Relaxed structures from a DFT study of gaseous Ru(C6H6)(chd); name: (benzene)(1,3-cyclohexadiene)ruthenium

They can include metastable forms and fragments. An ion may have rearranged or come apart. Learned potentials proposed many of the starting structures.

The neutral form of Ru(C6H6)(chd) (12 C, 14 H and 1 Ru atoms, singlet), relaxed in ωB97X-D3(BJ):
27
pbc="F F F"
Ru -0.389 -0.28 -0.011
C 0.189 -2.202 -0.894
C 0.733 -2.113 0.419
C -0.151 -1.845 1.505
C -1.54 -1.666 1.29
C -2.059 -1.707 -0.035
C -1.199 -2.023 -1.125
H 0.859 -2.352 -1.743
H 1.803 -2.232 0.589
H 0.257 -1.72 2.51
H -2.193 -1.416 2.128
H -3.12 -1.517 -0.213
H -1.588 -2.047 -2.144
C 1.79 1.706 -0.796
C 1.589 1.928 0.711
C 0.22 1.413 1.134
C -0.944 1.728 0.348
C -0.758 1.523 -1.051
C 0.555 1.042 -1.391
H 2.663 1.059 -0.98
H 1.996 2.66 -1.316
H 1.691 2.997 0.975
H 2.362 1.393 1.288
H 0.061 1.376 2.22
H -1.92 1.987 0.77
H -1.583 1.615 -1.764
H 0.678 0.694 -2.425

The cation of Ru(C6H6)(chd) (12 C, 14 H and 1 Ru atoms, charge +1, doublet), relaxed in ωB97X-D3(BJ):
27
pbc="F F F"
Ru 0.192 0.255 -0.02
C -0.512 2.308 -0.552
C -0.214 1.647 -1.768
C 1.044 1.02 -1.938
C 2.043 1.145 -0.929
C 1.776 1.881 0.248
C 0.489 2.43 0.455
H -1.505 2.729 -0.385
H -0.985 1.54 -2.534
H 1.254 0.448 -2.843
H 3.011 0.658 -1.063
H 2.537 1.961 1.028
H 0.254 2.936 1.394
C -1.024 -2.321 -0.377
C -2.016 -1.503 0.484
C -1.319 -0.466 1.35
C -0.037 -0.703 1.895
C 0.882 -1.454 1.09
C 0.419 -1.89 -0.171
H -1.09 -3.395 -0.133
H -1.274 -2.24 -1.445
H -2.76 -0.998 -0.149
H -2.591 -2.166 1.153
H -1.968 0.239 1.878
H 0.308 -0.204 2.804
H 1.932 -1.533 1.384
H 1.155 -2.321 -0.857

The anion of Ru(C6H6)(chd) (12 C, 14 H and 1 Ru atoms, charge -1, doublet), relaxed in ωB97X-D3(BJ):
27
pbc="F F F"
Ru -0.403 -0.266 -0.096
C 0.093 -2.21 -0.963
C 0.745 -2.174 0.299
C -0.036 -2.281 1.531
C -1.35 -1.653 1.376
C -2.039 -1.676 0.134
C -1.322 -2.019 -1.063
H 0.684 -2.291 -1.881
H 1.834 -2.285 0.324
H 0.489 -2.122 2.479
H -1.905 -1.336 2.266
H -3.094 -1.391 0.074
H -1.819 -2.022 -2.037
C 1.816 1.751 -0.722
C 1.481 2.028 0.757
C 0.125 1.423 1.104
C -1.005 1.711 0.238
C -0.713 1.522 -1.153
C 0.637 1.068 -1.406
H 2.694 1.085 -0.796
H 2.096 2.691 -1.244
H 1.491 3.121 0.956
H 2.25 1.588 1.415
H -0.097 1.398 2.181
H -2.011 1.971 0.589
H -1.484 1.626 -1.926
H 0.842 0.744 -2.438
